Relaxed structures from a DFT study of Ir on Rh's site at the 1/2⟨110⟩ 60° dislocation in Rh (Fm-3m)

They can include metastable forms and reference structures, such as a clean host or a free molecule. Learned potentials proposed many of the starting structures, and made any amorphous part.

The defect in the dipole's cell (IrRh629), relaxed in PBEsol with the first 420 atoms held:
630
Lattice="40.6923 0 -0.6684 1.2043 26.2167 0.6924 0 0 8.0214" pbc="T T T"
Rh 19.523 1.009 -0.283
Rh 24.29 0.858 -0.246
Rh 25.884 3.016 -0.175
Rh 21.156 3.115 -0.21
Rh 22.783 5.244 -0.15
Rh 38.204 7.618 -0.202
Rh 30.61 3.037 -0.112
Rh 35.337 3.162 -0.056
Rh 27.461 5.187 -0.125
Rh 32.133 5.243 -0.098
Rh 36.815 5.379 -0.078
Rh 24.398 7.395 -0.107
Rh 29.011 7.377 -0.102
Rh 19.806 7.525 -0.113
Rh 33.62 7.463 -0.122
Rh 25.966 9.565 -0.075
Rh 21.406 9.667 -0.066
Rh 40.088 3.338 0.003
Rh 22.964 11.813 -0.026
Rh 23.121 18.385 0.141
Rh 2.021 7.829 0.24
Rh 22.22 22.829 0.285
Rh 23.88 24.935 0.37
Rh 0.868 5.543 0.703
Rh 2.701 1.299 0.774
Rh 7.524 1.367 0.937
Rh 4.237 3.482 0.891
Rh 17.13 1.117 1.041
Rh 12.33 1.321 1.006
Rh 9.119 3.534 1.036
Rh 40.47 7.722 1.049
Rh 21.91 0.917 1.071
Rh 23.523 3.05 1.142
Rh 18.78 3.206 1.115
Rh 13.991 3.427 1.091
Rh 5.761 5.64 1.101
Rh 28.246 3.013 1.191
Rh 25.124 5.201 1.198
Rh 29.797 5.202 1.227
Rh 20.435 5.313 1.179
Rh 34.471 5.305 1.249
Rh 15.682 5.508 1.171
Rh 10.679 5.668 1.161
Rh 22.096 7.448 1.227
Rh 26.704 7.371 1.234
Rh 31.317 7.41 1.23
Rh 35.918 7.533 1.186
Rh 17.535 7.624 1.223
Rh 13.092 7.872 1.235
Rh 32.972 3.09 1.255
Rh 37.709 3.246 1.306
Rh 39.172 5.462 1.281
Rh 8.712 7.89 1.279
Rh 23.683 9.601 1.267
Rh 19.139 9.757 1.275
Rh 14.644 9.988 1.295
Rh 10.167 10.113 1.344
Rh 25.233 11.763 1.299
Rh 20.701 11.896 1.32
Rh 16.198 12.118 1.341
Rh 4.257 7.856 1.431
Rh 5.706 10.07 1.444
Rh 7.198 12.293 1.428
Rh 11.697 12.292 1.371
Rh 22.263 14.033 1.359
Rh 17.765 14.255 1.383
Rh 13.247 14.443 1.402
Rh 8.709 14.504 1.432
Rh 19.325 16.389 1.43
Rh 14.805 16.59 1.442
Rh 2.382 25.305 1.436
Rh 2.685 12.212 1.54
Rh 4.172 14.444 1.496
Rh 5.676 16.668 1.478
Rh 10.244 16.691 1.451
Rh 20.916 18.511 1.486
Rh 16.405 18.732 1.489
Rh 7.199 18.879 1.478
Rh 11.812 18.861 1.483
Rh 22.987 20.644 1.546
Rh 18.137 20.854 1.539
Rh 4.077 21.012 1.474
Rh 13.427 21.012 1.526
Rh 8.749 21.069 1.501
Rh 5.6 23.218 1.488
Rh 7.151 25.407 1.544
Rh 1.209 9.975 1.613
Rh 19.818 22.943 1.608
Rh 15.054 23.141 1.586
Rh 10.326 23.24 1.551
Rh 11.919 25.398 1.622
Rh 21.478 25.03 1.687
Rh 16.687 25.248 1.658
Rh 0.304 1.219 2.051
Rh 1.797 3.434 2.077
Rh 5.11 1.342 2.204
Rh 9.931 1.367 2.315
Rh 6.673 3.512 2.323
Rh 3.327 5.594 2.303
Rh 24.29 0.858 2.428
Rh 19.523 1.009 2.391
Rh 14.732 1.227 2.363
Rh 16.392 3.313 2.441
Rh 11.568 3.517 2.406
Rh 25.884 3.016 2.499
Rh 21.156 3.115 2.464
Rh 22.783 5.244 2.524
Rh 27.461 5.187 2.549
Rh 18.073 5.403 2.511
Rh 13.223 5.612 2.504
Rh 8.193 5.663 2.482
Rh 38.204 7.618 2.472
Rh 30.61 3.037 2.562
Rh 35.337 3.162 2.617
Rh 32.133 5.243 2.576
Rh 36.815 5.379 2.596
Rh 24.398 7.395 2.567
Rh 29.011 7.377 2.572
Rh 19.806 7.525 2.561
Rh 33.62 7.463 2.552
Rh 15.296 7.746 2.563
Rh 10.905 7.923 2.589
Rh 25.966 9.565 2.599
Rh 21.406 9.667 2.608
Rh 16.886 9.868 2.619
Rh 22.964 11.813 2.648
Rh 40.088 3.338 2.677
Rh 6.492 7.859 2.666
Rh 7.936 10.096 2.723
Rh 12.404 10.082 2.652
Rh 18.446 12.002 2.666
Rh 13.949 12.223 2.691
Rh 9.446 12.31 2.731
Rh 20.013 14.139 2.709
Rh 15.511 14.36 2.73
Rh 4.946 12.263 2.812
Rh 6.442 14.485 2.795
Rh 10.978 14.492 2.751
Rh 21.568 16.268 2.755
Rh 17.072 16.499 2.775
Rh 7.96 16.694 2.798
Rh 12.528 16.655 2.783
Rh 23.121 18.385 2.815
Rh 18.676 18.633 2.826
Rh 4.893 18.845 2.82
Rh 14.114 18.809 2.823
Rh 9.506 18.885 2.816
Rh 6.413 21.054 2.822
Rh 3.238 23.165 2.794
Rh 4.764 25.371 2.82
Rh 2.021 7.829 2.913
Rh 3.464 10.04 2.855
Rh 20.527 20.749 2.879
Rh 15.775 20.943 2.871
Rh 11.086 21.055 2.852
Rh 17.43 23.051 2.935
Rh 7.963 23.243 2.859
Rh 12.687 23.206 2.908
Rh 9.538 25.418 2.928
Rh 22.22 22.829 2.959
Rh 23.88 24.935 3.044
Rh 19.08 25.14 3.009
Rh 14.3 25.339 2.979
Rh 2.701 1.299 3.447
Rh 0.868 5.543 3.376
Rh 7.524 1.367 3.611
Rh 4.237 3.482 3.565
Rh 21.91 0.917 3.744
Rh 17.13 1.117 3.714
Rh 12.33 1.321 3.679
Rh 9.119 3.534 3.71
Rh 40.47 7.722 3.722
Rh 23.523 3.05 3.816
Rh 18.78 3.206 3.788
Rh 13.991 3.427 3.765
Rh 15.682 5.508 3.845
Rh 5.761 5.64 3.775
Rh 10.679 5.668 3.835
Rh 28.247 3.013 3.864
Rh 32.972 3.09 3.929
Rh 25.124 5.201 3.871
Rh 29.797 5.202 3.901
Rh 20.435 5.313 3.852
Rh 34.471 5.305 3.923
Rh 22.096 7.448 3.901
Rh 26.704 7.371 3.908
Rh 31.317 7.41 3.904
Rh 35.918 7.533 3.86
Rh 17.535 7.624 3.897
Rh 13.092 7.872 3.909
Rh 23.683 9.601 3.941
Rh 19.139 9.757 3.949
Rh 37.709 3.246 3.98
Rh 39.172 5.462 3.955
Rh 8.712 7.89 3.953
Rh 14.644 9.988 3.969
Rh 10.167 10.113 4.018
Rh 25.233 11.763 3.972
Rh 20.7 11.896 3.994
Rh 16.198 12.118 4.015
Rh 11.697 12.292 4.044
Rh 22.263 14.033 4.033
Rh 4.257 7.856 4.105
Rh 5.706 10.07 4.117
Rh 7.198 12.293 4.102
Rh 17.765 14.255 4.057
Rh 13.247 14.443 4.076
Rh 8.709 14.504 4.106
Rh 19.325 16.389 4.104
Rh 14.805 16.59 4.116
Rh 10.244 16.691 4.125
Rh 4.077 21.012 4.148
Rh 2.382 25.305 4.11
Rh 2.685 12.212 4.213
Rh 4.172 14.444 4.17
Rh 5.676 16.668 4.152
Rh 20.916 18.511 4.16
Rh 16.405 18.732 4.162
Rh 7.199 18.879 4.152
Rh 11.812 18.861 4.156
Rh 22.987 20.644 4.22
Rh 18.137 20.854 4.213
Rh 13.427 21.012 4.2
Rh 8.749 21.069 4.175
Rh 5.6 23.218 4.161
Rh 10.326 23.24 4.225
Rh 7.151 25.407 4.217
Rh 1.209 9.975 4.286
Rh 19.818 22.943 4.282
Rh 15.054 23.141 4.26
Rh 16.687 25.248 4.332
Rh 11.919 25.398 4.295
Rh 21.478 25.03 4.36
Rh 0.304 1.219 4.725
Rh 1.797 3.434 4.751
Rh 5.11 1.342 4.877
Rh 14.732 1.227 5.036
Rh 9.931 1.367 4.989
Rh 6.672 3.512 4.996
Rh 3.327 5.594 4.977
Rh 24.29 0.858 5.102
Rh 19.523 1.009 5.065
Rh 21.156 3.115 5.138
Rh 16.392 3.313 5.115
Rh 11.568 3.517 5.079
Rh 38.204 7.618 5.146
Rh 25.884 3.016 5.173
Rh 30.61 3.037 5.236
Rh 22.783 5.244 5.198
Rh 27.461 5.187 5.223
Rh 32.133 5.243 5.25
Rh 18.073 5.403 5.184
Rh 13.223 5.612 5.177
Rh 8.193 5.663 5.156
Rh 24.398 7.395 5.241
Rh 29.011 7.377 5.246
Rh 19.806 7.525 5.234
Rh 33.62 7.463 5.226
Rh 15.296 7.746 5.237
Rh 35.337 3.162 5.291
Rh 40.088 3.338 5.35
Rh 36.815 5.379 5.27
Rh 6.492 7.859 5.34
Rh 10.905 7.923 5.263
Rh 25.966 9.565 5.272
Rh 21.406 9.667 5.282
Rh 16.886 9.868 5.293
Rh 12.404 10.082 5.325
Rh 22.964 11.813 5.321
Rh 18.446 12.002 5.34
Rh 7.936 10.096 5.397
Rh 13.949 12.223 5.365
Rh 9.446 12.31 5.404
Rh 20.013 14.139 5.382
Rh 15.511 14.36 5.403
Rh 10.978 14.492 5.425
Rh 21.568 16.268 5.429
Rh 17.072 16.499 5.448
Rh 3.464 10.04 5.529
Rh 4.946 12.263 5.486
Rh 6.442 14.485 5.469
Rh 7.96 16.694 5.472
Rh 12.528 16.655 5.456
Rh 23.121 18.385 5.488
Rh 18.676 18.633 5.5
Rh 4.893 18.845 5.494
Rh 14.114 18.809 5.497
Rh 9.506 18.885 5.49
Rh 15.775 20.943 5.544
Rh 6.413 21.054 5.496
Rh 11.086 21.055 5.526
Rh 3.238 23.165 5.468
Rh 7.963 23.243 5.533
Rh 4.764 25.371 5.494
Rh 2.021 7.829 5.587
Rh 20.527 20.749 5.552
Rh 22.22 22.829 5.633
Rh 17.43 23.051 5.608
Rh 12.687 23.206 5.582
Rh 9.538 25.418 5.602
Rh 23.88 24.935 5.718
Rh 19.08 25.14 5.682
Rh 14.3 25.339 5.653
Rh 0.868 5.543 6.05
Rh 2.701 1.299 6.121
Rh 4.237 3.482 6.239
Rh 7.524 1.367 6.284
Rh 21.91 0.917 6.418
Rh 17.13 1.117 6.388
Rh 12.33 1.321 6.353
Rh 13.991 3.427 6.438
Rh 9.119 3.534 6.383
Rh 5.761 5.64 6.449
Rh 40.47 7.722 6.396
Rh 23.523 3.05 6.489
Rh 28.247 3.013 6.538
Rh 18.78 3.206 6.462
Rh 25.124 5.201 6.545
Rh 20.435 5.313 6.526
Rh 15.682 5.508 6.518
Rh 10.679 5.668 6.509
Rh 35.918 7.533 6.533
Rh 32.972 3.09 6.603
Rh 29.797 5.202 6.575
Rh 34.471 5.305 6.596
Rh 39.172 5.462 6.629
Rh 22.096 7.448 6.574
Rh 26.704 7.371 6.581
Rh 31.317 7.41 6.577
Rh 17.535 7.624 6.571
Rh 8.712 7.89 6.627
Rh 13.092 7.872 6.583
Rh 23.683 9.601 6.614
Rh 19.139 9.757 6.622
Rh 14.644 9.988 6.643
Rh 25.233 11.763 6.646
Rh 37.709 3.246 6.654
Rh 10.167 10.113 6.691
Rh 20.701 11.896 6.667
Rh 16.198 12.118 6.689
Rh 11.697 12.292 6.718
Rh 22.263 14.033 6.706
Rh 17.765 14.255 6.731
Rh 4.257 7.856 6.778
Rh 5.706 10.071 6.791
Rh 7.198 12.293 6.775
Rh 4.172 14.444 6.843
Rh 13.247 14.443 6.75
Rh 8.709 14.504 6.78
Rh 19.325 16.389 6.778
Rh 14.805 16.59 6.79
Rh 5.676 16.668 6.826
Rh 10.244 16.691 6.799
Rh 20.916 18.511 6.834
Rh 16.405 18.732 6.836
Rh 7.199 18.879 6.826
Rh 11.812 18.861 6.83
Rh 4.077 21.012 6.821
Rh 8.749 21.069 6.848
Rh 5.6 23.218 6.835
Rh 2.382 25.305 6.784
Rh 2.685 12.212 6.887
Rh 22.987 20.644 6.893
Rh 18.137 20.854 6.886
Rh 13.427 21.012 6.874
Rh 15.054 23.141 6.934
Rh 10.326 23.24 6.898
Rh 7.151 25.407 6.891
Rh 1.209 9.975 6.96
Rh 19.818 22.943 6.956
Rh 21.478 25.03 7.035
Rh 16.687 25.248 7.006
Rh 11.919 25.398 6.969
Rh 0.304 1.219 7.398
Rh 1.797 3.434 7.424
Rh 5.11 1.342 7.551
Rh 14.732 1.227 7.71
Rh 9.931 1.367 7.662
Rh 6.672 3.512 7.67
Rh 3.327 5.594 7.651
Rh 16.392 3.313 7.788
Rh 11.568 3.517 7.753
Rh 8.193 5.663 7.829
Rh 18.073 5.403 7.858
Rh 13.223 5.612 7.851
Rh 15.296 7.746 7.911
Rh 10.905 7.924 7.936
Rh 6.492 7.859 8.014
Rh 16.886 9.868 7.967
Rh 12.404 10.082 7.999
Rh 18.446 12.002 8.014
Rh 13.949 12.223 8.038
Rh 7.936 10.096 8.07
Rh 9.446 12.31 8.078
Rh 20.013 14.139 8.057
Rh 15.511 14.36 8.078
Rh 6.442 14.485 8.143
Rh 10.978 14.492 8.1
Rh 21.568 16.268 8.102
Rh 17.072 16.499 8.123
Rh 7.96 16.694 8.146
Rh 12.528 16.655 8.131
Rh 3.238 23.165 8.142
Rh 3.464 10.04 8.202
Rh 4.946 12.263 8.16
Rh 18.676 18.633 8.174
Rh 4.893 18.845 8.168
Rh 14.114 18.809 8.171
Rh 9.506 18.885 8.164
Rh 20.527 20.749 8.227
Rh 15.775 20.943 8.219
Rh 6.413 21.054 8.171
Rh 11.086 21.055 8.2
Rh 7.963 23.243 8.207
Rh 4.764 25.371 8.168
Rh 17.43 23.051 8.283
Rh 12.687 23.206 8.256
Rh 14.3 25.339 8.327
Rh 9.538 25.418 8.276
Rh 19.08 25.14 8.357
Rh 39.64 9.877 -0.3
Rh 29.059 0.849 -0.167
Rh 35.099 9.698 -0.172
Rh 36.579 11.949 -0.234
Rh 33.525 14.041 -0.165
Rh 33.829 0.949 -0.059
Rh 30.535 9.586 -0.103
Rh 27.501 11.75 -0.057
Rh 32.038 11.81 -0.121
Rh 29.013 13.961 -0.053
Rh 38.6 1.124 0.007
Rh 24.514 13.964 0.005
Rh 26.044 16.141 0.031
Rh 27.498 18.364 0.095
Rh 25.531 20.587 0.214
Rh 30.445 20.615 0.273
Rh 27.091 22.72 0.34
Rh 28.686 24.888 0.44
Rh 31.975 22.772 0.488
Rh 33.51 24.955 0.606
Rh 35.341 20.706 0.683
Rh 36.818 22.918 0.71
Rh 38.305 25.132 0.703
Rh 40.089 20.876 0.788
Rh 41.566 23.092 0.765
Rh 40.324 14.306 0.943
Rh 38.7 18.637 0.913
Rh 38.845 12.043 1.031
Rh 37.268 16.373 1.009
Rh 26.672 0.838 1.121
Rh 37.374 9.78 1.109
Rh 35.792 14.117 1.095
Ir 34.191 18.418 1.136
Rh 31.446 0.884 1.231
Rh 32.818 9.634 1.206
Rh 34.31 11.87 1.165
Rh 31.263 13.988 1.236
Rh 32.745 16.213 1.19
Rh 36.211 1.033 1.312
Rh 28.251 9.561 1.251
Rh 29.768 11.768 1.253
Rh 26.764 13.944 1.318
Rh 28.273 16.158 1.325
Rh 23.807 16.173 1.398
Rh 29.717 18.394 1.381
Rh 1.113 16.555 1.549
Rh 25.306 18.331 1.46
Rh 2.591 18.791 1.5
Rh 28.017 20.591 1.568
Rh 24.642 22.738 1.644
Rh 32.889 20.653 1.747
Rh 29.539 22.743 1.728
Rh 26.279 24.888 1.735
Rh 31.1 24.913 1.847
Rh 34.416 22.822 1.979
Rh 35.907 25.035 2.002
Rh 37.737 20.794 2.107
Rh 39.196 23.009 2.078
Rh 40.693 25.222 2.071
Rh 40.986 18.721 2.198
Rh 41.111 12.137 2.288
Rh 39.53 16.474 2.274
Rh 36.435 18.537 2.338
Rh 39.64 9.877 2.374
Rh 36.579 11.949 2.44
Rh 38.057 14.211 2.352
Rh 35.002 16.286 2.436
Rh 29.058 0.849 2.506
Rh 35.099 9.699 2.502
Rh 33.526 14.042 2.509
Rh 33.829 0.95 2.615
Rh 30.535 9.586 2.571
Rh 27.502 11.75 2.617
Rh 32.039 11.81 2.553
Rh 29.013 13.96 2.621
Rh 30.504 16.181 2.604
Rh 31.955 18.392 2.608
Rh 38.601 1.124 2.681
Rh 24.514 13.964 2.679
Rh 26.044 16.141 2.705
Rh 3.393 16.62 2.844
Rh 27.498 18.364 2.768
Rh 1.74 20.95 2.803
Rh 1.901 14.384 2.885
Rh 25.531 20.587 2.888
Rh 30.453 20.613 2.947
Rh 27.092 22.72 3.013
Rh 28.686 24.888 3.113
Rh 31.973 22.774 3.16
Rh 33.51 24.955 3.279
Rh 35.353 20.719 3.364
Rh 36.818 22.919 3.383
Rh 41.567 23.092 3.439
Rh 38.304 25.131 3.377
Rh 40.089 20.876 3.463
Rh 40.324 14.305 3.616
Rh 38.702 18.636 3.589
Rh 38.845 12.043 3.705
Rh 37.264 16.376 3.684
Rh 26.672 0.838 3.795
Rh 37.374 9.78 3.783
Rh 34.31 11.871 3.839
Rh 35.792 14.117 3.769
Rh 34.191 18.431 3.802
Rh 31.447 0.885 3.904
Rh 28.251 9.561 3.925
Rh 32.818 9.634 3.88
Rh 29.769 11.77 3.927
Rh 31.265 13.991 3.91
Rh 32.744 16.211 3.871
Rh 36.212 1.033 3.986
Rh 26.764 13.944 3.992
Rh 28.273 16.159 3.999
Rh 23.807 16.173 4.072
Rh 25.306 18.331 4.134
Rh 29.716 18.396 4.056
Rh 1.112 16.555 4.223
Rh 2.591 18.791 4.173
Rh 28.017 20.591 4.241
Rh 24.642 22.738 4.318
Rh 32.887 20.666 4.425
Rh 29.538 22.742 4.401
Rh 26.279 24.888 4.409
Rh 31.099 24.914 4.521
Rh 34.415 22.823 4.653
Rh 35.908 25.036 4.676
Rh 40.692 25.222 4.745
Rh 37.732 20.792 4.78
Rh 39.196 23.008 4.752
Rh 39.53 16.474 4.948
Rh 40.989 18.721 4.873
Rh 39.64 9.877 5.048
Rh 41.111 12.137 4.961
Rh 38.058 14.211 5.026
Rh 36.432 18.533 5.013
Rh 36.58 11.944 5.114
Rh 35.002 16.28 5.111
Rh 29.059 0.848 5.18
Rh 30.535 9.587 5.245
Rh 35.099 9.698 5.175
Rh 32.039 11.81 5.227
Rh 33.526 14.041 5.183
Rh 33.829 0.95 5.289
Rh 27.502 11.751 5.291
Rh 29.013 13.961 5.294
Rh 30.503 16.184 5.278
Rh 31.954 18.397 5.283
Rh 38.601 1.124 5.355
Rh 24.514 13.963 5.353
Rh 26.043 16.14 5.379
Rh 27.496 18.365 5.443
Rh 3.393 16.62 5.518
Rh 1.74 20.95 5.477
Rh 1.901 14.384 5.558
Rh 25.531 20.587 5.562
Rh 30.452 20.614 5.622
Rh 27.091 22.72 5.687
Rh 31.972 22.776 5.833
Rh 28.685 24.888 5.787
Rh 35.345 20.714 6.028
Rh 33.51 24.956 5.953
Rh 40.088 20.875 6.137
Rh 36.817 22.917 6.058
Rh 41.566 23.092 6.113
Rh 38.303 25.131 6.051
Rh 40.324 14.305 6.29
Rh 38.701 18.637 6.259
Rh 38.845 12.043 6.379
Rh 35.792 14.116 6.441
Rh 37.263 16.377 6.357
Rh 26.673 0.838 6.469
Rh 37.374 9.781 6.457
Rh 34.31 11.87 6.513
Rh 32.744 16.211 6.535
Rh 34.184 18.429 6.488
Rh 31.447 0.884 6.579
Rh 28.251 9.561 6.599
Rh 32.818 9.634 6.554
Rh 29.769 11.77 6.601
Rh 31.265 13.991 6.584
Rh 36.211 1.033 6.66
Rh 26.764 13.944 6.666
Rh 23.807 16.173 6.745
Rh 28.273 16.158 6.672
Rh 29.715 18.394 6.724
Rh 25.306 18.331 6.807
Rh 2.591 18.791 6.847
Rh 1.112 16.555 6.897
Rh 28.017 20.591 6.915
Rh 24.642 22.738 6.991
Rh 32.879 20.669 7.091
Rh 29.537 22.744 7.075
Rh 26.279 24.888 7.082
Rh 31.1 24.913 7.195
Rh 34.417 22.821 7.327
Rh 35.907 25.035 7.349
Rh 39.195 23.008 7.426
Rh 40.693 25.222 7.419
Rh 40.986 18.721 7.546
Rh 37.731 20.791 7.454
Rh 41.111 12.137 7.635
Rh 39.53 16.474 7.621
Rh 38.058 14.211 7.699
Rh 36.43 18.531 7.687
Rh 35 16.282 7.786
Rh 30.503 16.182 7.952
Rh 31.95 18.401 7.959
Rh 1.901 14.384 8.232
Rh 3.393 16.62 8.192
Rh 1.74 20.95 8.151
